Relaxed structures: C2 Ni5Ge3(100) on F-43m GaN(100)

1 cell of Ni5Ge3(100) on 4 of GaN(100), with [001] along [01-1]; the film is strained by +1.2% and −4.5% in the plane and +1.7% along its normal. The learned potential PET-MAD placed the film on the substrate, for up to three pairs of terminations. DFT then relaxed up to 6 Å on each side of the interface, with the rest of the substrate held and the rest of the film rigid, and the same atoms of each slab alone.

The interface (36 Ga, 18 Ge, 36 N and 30 Ni atoms), relaxed in r2SCAN+rVV10:
120
Lattice="0 6.359 0 -6.359 0 0 0 0 48" pbc="T T F"
Ga -4.768 1.589 7.254
Ga -1.588 4.769 7.254
N -3.102 1.591 7.822
N -0.079 1.592 7.816
N -6.281 4.771 7.822
N -3.258 4.771 7.816
Ga -3.178 0.001 8.948
Ga -0.001 0.003 8.949
Ga -6.358 3.18 8.948
Ga -3.18 3.183 8.949
N -1.59 0.005 10.078
N -4.769 3.185 10.078
N -1.59 3.177 10.077
N -4.769 6.357 10.077
Ga -4.769 1.591 11.198
Ga -1.589 1.591 11.199
Ga -4.769 4.77 11.199
Ga -1.589 4.771 11.198
N -3.179 1.59 12.317
N 0 1.59 12.317
N -3.179 4.769 12.317
N 0 4.769 12.317
Ga -3.179 0 13.442
Ga 0 0 13.442
Ga -3.179 3.179 13.442
Ga 0 3.179 13.442
N -4.769 0 14.566
N -1.59 0 14.566
N -4.769 3.179 14.566
N -1.59 3.179 14.566
Ga -4.769 1.59 15.69
Ga -1.59 1.59 15.69
Ga -4.769 4.769 15.69
Ga -1.59 4.769 15.69
N -3.179 1.59 16.814
N 0 1.59 16.814
N -3.179 4.769 16.814
N 0 4.769 16.814
Ga -3.179 0 17.938
Ga 0 0 17.938
Ga -3.179 3.179 17.938
Ga 0 3.179 17.938
N -4.769 0 19.062
N -1.59 0 19.062
N -4.769 3.179 19.062
N -1.59 3.179 19.062
Ga -4.769 1.59 20.186
Ga -1.59 1.59 20.186
Ga -4.769 4.769 20.186
Ga -1.59 4.769 20.186
N -3.175 1.59 21.307
N -0.004 1.591 21.305
N -3.175 4.77 21.303
N -0.004 4.77 21.306
Ga -0.012 0.002 22.425
Ga -3.165 3.183 22.425
Ga -0.014 3.179 22.426
Ga -3.163 6.357 22.425
N -4.766 0.001 23.514
N -4.769 3.181 23.515
N -1.587 0.001 23.571
N -1.589 3.18 23.571
Ga -4.762 1.59 24.619
Ga -4.77 4.77 24.62
Ga -1.591 1.59 24.713
Ga -1.584 4.769 24.714
N -6.328 1.574 25.75
N -3.207 1.566 25.801
N -6.325 4.745 25.8
N -3.205 4.753 25.756
Ni -6.173 0 26.833
Ni -3.357 3.176 26.838
Ga -6.023 3.122 26.865
Ga -3.503 6.303 26.87
Ni -4.632 1.792 28.524
Ni -4.895 5.023 28.543
Ge -2.261 2.199 28.634
Ge -0.892 5.382 28.632
Ni -0.203 3.177 29.155
Ni -2.934 6.353 29.164
Ni -0.873 0.941 30.098
Ni -2.26 4.112 30.1
Ge -5.009 0.387 30.302
Ge -4.483 3.557 30.267
Ni -3.159 1.721 31.026
Ni -6.333 4.899 31.02
Ge -0.918 2.803 31.649
Ge -2.208 5.981 31.649
Ni -6.295 0.649 32.379
Ni -3.209 3.831 32.368
Ge -4.344 1.748 33.082
Ge -5.149 4.928 33.068
Ni -2.111 1.607 33.317
Ni -1.021 4.753 33.315
Ni -6.332 2.569 34.033
Ni -3.153 5.769 34
Ni -5.29 0.372 34.716
Ni -4.201 3.584 34.718
Ge -1.171 0.225 34.954
Ge -1.963 3.403 34.973
Ni -3.145 1.329 35.665
Ni 0.001 4.503 35.676
Ge -5.381 2.366 36.313
Ge -4.1 5.546 36.313
Ni -0.039 0.26 37.001
Ni -3.113 3.428 37.02
Ge -2.073 1.35 37.803
Ge -1.061 4.526 37.8
Ni -4.383 1.224 38.115
Ni -5.119 4.442 38.118
Ni -0.127 2.404 38.438
Ni -2.994 5.579 38.442
Ni -0.734 0.132 39.394
Ni -2.368 3.314 39.407
Ge -4.56 2.861 39.94
Ge -4.909 6.036 39.972
Ni -3.013 1.031 40.239
Ni -0.098 4.207 40.249
Ge -0.918 2.056 40.794
Ge -2.193 5.244 40.789

The strained slab of C2 Ni5Ge3(100) alone (18 Ge and 30 Ni atoms), relaxed in r2SCAN+rVV10:
48
Lattice="0 6.359 0 -6.359 0 0 0 0 25.92" pbc="T T F"
Ni -0.031 0.886 6.577
Ni -3.089 4.066 6.573
Ge -2.058 1.977 6.817
Ge -1.058 5.153 6.814
Ni -4.34 1.984 7.117
Ni -5.132 5.173 7.116
Ni -0.11 3.097 7.713
Ni -2.998 6.272 7.724
Ge -5.114 0.527 8.715
Ni -1.011 0.957 8.745
Ge -4.362 3.706 8.708
Ni -2.103 4.117 8.739
Ni -3.218 1.728 9.548
Ni -6.263 4.912 9.54
Ge -0.863 2.805 10.202
Ge -2.241 5.978 10.195
Ni -6.264 0.649 10.909
Ni -3.218 3.829 10.9
Ge -4.334 1.762 11.613
Ge -5.14 4.944 11.597
Ni -2.102 1.618 11.837
Ni -1.012 4.765 11.835
Ni -3.144 5.78 12.521
Ni -6.323 2.58 12.554
Ni -5.281 0.383 13.236
Ni -4.192 3.596 13.238
Ge -1.162 0.236 13.474
Ge -1.954 3.414 13.493
Ni -3.136 1.34 14.185
Ni -6.349 4.515 14.197
Ge -5.372 2.377 14.834
Ge -4.091 5.558 14.834
Ni -0.03 0.272 15.521
Ni -3.104 3.439 15.541
Ge -2.064 1.361 16.324
Ge -1.052 4.537 16.32
Ni -4.374 1.235 16.636
Ni -5.109 4.454 16.638
Ni -0.118 2.416 16.958
Ni -2.985 5.59 16.962
Ni -0.725 0.143 17.914
Ni -2.359 3.326 17.927
Ge -4.551 2.872 18.46
Ge -4.9 6.048 18.492
Ni -3.004 1.042 18.76
Ni -0.089 4.218 18.77
Ge -0.909 2.067 19.314
Ge -2.184 5.255 19.31

The interface (36 Ga, 18 Ge, 36 N and 30 Ni atoms), relaxed in r2SCAN+rVV10:
120
Lattice="0 6.359 0 -6.359 0 0 0 0 48" pbc="T T F"
Ga -4.768 1.589 7.213
Ga -1.588 4.769 7.213
N -3.102 1.591 7.781
N -0.079 1.592 7.775
N -6.281 4.771 7.781
N -3.258 4.771 7.775
Ga -3.178 0.001 8.908
Ga -0.001 0.003 8.908
Ga -6.358 3.18 8.908
Ga -3.18 3.183 8.908
N -1.59 0.005 10.037
N -4.769 3.185 10.037
N -1.59 3.177 10.036
N -4.769 6.357 10.036
Ga -4.769 1.591 11.157
Ga -1.589 1.591 11.158
Ga -4.769 4.77 11.158
Ga -1.589 4.771 11.157
N -3.179 1.59 12.277
N 0 1.59 12.277
N -3.179 4.769 12.277
N 0 4.769 12.277
Ga -3.179 0 13.401
Ga 0 0 13.401
Ga -3.179 3.179 13.401
Ga 0 3.179 13.401
N -4.769 0 14.525
N -1.59 0 14.525
N -4.769 3.179 14.525
N -1.59 3.179 14.525
Ga -4.769 1.59 15.649
Ga -1.59 1.59 15.649
Ga -4.769 4.769 15.649
Ga -1.59 4.769 15.649
N -3.179 1.59 16.773
N 0 1.59 16.773
N -3.179 4.769 16.773
N 0 4.769 16.773
Ga -3.179 0 17.898
Ga 0 0 17.898
Ga -3.179 3.179 17.898
Ga 0 3.179 17.898
N -4.769 0 19.022
N -1.59 0 19.022
N -4.769 3.179 19.022
N -1.59 3.179 19.022
Ga -4.769 1.59 20.146
Ga -1.59 1.59 20.146
Ga -4.769 4.769 20.146
Ga -1.59 4.769 20.146
N -3.182 1.59 21.267
N -0.003 1.59 21.268
N -6.357 4.774 21.264
N -3.182 4.772 21.265
Ga -3.185 0 22.388
Ga -6.355 3.186 22.378
Ga -3.195 3.182 22.384
Ga -0.004 6.358 22.39
N -4.771 0.016 23.511
N -4.777 3.189 23.514
N -1.596 3.187 23.482
N -1.601 6.342 23.513
Ga -4.774 1.597 24.649
Ga -1.512 1.602 24.584
Ga -1.614 4.737 24.641
Ga -4.826 4.79 24.631
N -6.34 1.575 25.743
N -3.119 1.627 25.707
N -3.243 4.763 25.753
N -0.053 4.754 25.764
Ga -2.799 0.025 26.721
Ga -6.312 3.144 26.88
Ni -0.231 6.319 26.886
Ge -2.981 2.824 27.187
Ni -4.314 4.64 27.477
Ge -4.9 0.279 28.587
Ge -1.55 5.383 28.666
Ni -4.817 2.558 28.758
Ni -1.337 3.081 28.773
Ni -2.727 1.091 29.067
Ni -5.801 4.634 29.407
Ni -0.445 0.48 30.085
Ni -3.551 5.366 30.112
Ge -3.179 3.132 30.382
Ge -6.342 2.64 30.597
Ni -4.418 1.28 31.068
Ni -1.288 4.516 31.065
Ge -2.324 0.342 31.683
Ge -5.513 5.453 31.686
Ni -3.392 4.419 32.449
Ni -0.203 1.28 32.483
Ge -4.496 2.474 33.146
Ge -1.319 3.266 33.127
Ni -4.349 0.234 33.384
Ni -1.137 5.504 33.382
Ni -2.152 1.276 34.067
Ni -5.311 4.456 34.101
Ni -6.327 2.324 34.785
Ni -3.114 3.414 34.783
Ge -6.145 0.087 35.04
Ge -2.967 5.654 35.021
Ni -4.043 1.3 35.771
Ni -0.89 4.496 35.792
Ge -1.874 2.244 36.35
Ge -5.116 3.55 36.394
Ni -6.213 1.138 37.051
Ni -2.989 4.376 37.155
Ge -4.079 0.19 37.824
Ge -0.91 5.552 37.937
Ni -4.295 2.439 38.234
Ni -0.584 3.206 38.163
Ni -1.988 1.252 38.469
Ni -5.084 4.693 38.672
Ni -2.866 5.472 39.436
Ni -5.963 0.646 39.461
Ge -2.53 3.252 39.724
Ge -5.594 2.822 40.25
Ni -0.654 4.693 40.193
Ni -3.661 1.331 40.321
Ge -1.534 0.445 40.811

The strained slab of C2 Ni5Ge3(100) alone (18 Ge and 30 Ni atoms), relaxed in r2SCAN+rVV10:
48
Lattice="0 6.359 0 -6.359 0 0 0 0 26.88" pbc="T T F"
Ge -2.799 2.131 6.678
Ni -0.671 1.269 7.258
Ni -3.731 4.245 7.334
Ge -5.125 6.156 7.386
Ge -1.877 5.708 7.667
Ni -4.746 2.001 8.06
Ni -1.536 3.501 8.112
Ni -5.646 4.262 8.842
Ni -2.39 1.328 9.016
Ni -0.228 0.089 9.369
Ni -3.695 5.648 9.386
Ge -3.448 3.339 9.619
Ge -0.252 2.362 9.651
Ni -1.323 4.454 10.424
Ni -4.493 1.366 10.46
Ge -2.423 0.286 11.133
Ge -5.56 5.345 11.111
Ni -0.287 1.26 11.748
Ni -3.451 4.418 11.752
Ge -4.548 2.455 12.499
Ge -1.37 3.247 12.48
Ni -4.401 0.215 12.736
Ni -1.188 5.485 12.735
Ni -2.204 1.257 13.42
Ni -5.363 4.437 13.453
Ni -0.019 2.305 14.137
Ni -3.166 3.395 14.136
Ge -6.197 0.068 14.393
Ge -3.019 5.635 14.374
Ni -4.095 1.28 15.123
Ni -0.941 4.477 15.145
Ge -1.926 2.225 15.703
Ge -5.168 3.531 15.747
Ni -6.264 1.119 16.404
Ni -3.04 4.357 16.508
Ge -4.131 0.171 17.176
Ge -0.961 5.533 17.29
Ni -0.636 3.187 17.516
Ni -4.347 2.42 17.586
Ni -2.04 1.233 17.821
Ni -5.136 4.674 18.025
Ni -6.015 0.627 18.814
Ni -2.917 5.453 18.789
Ge -2.581 3.233 19.077
Ni -0.706 4.674 19.546
Ge -5.645 2.803 19.603
Ni -3.713 1.312 19.674
Ge -1.586 0.426 20.163
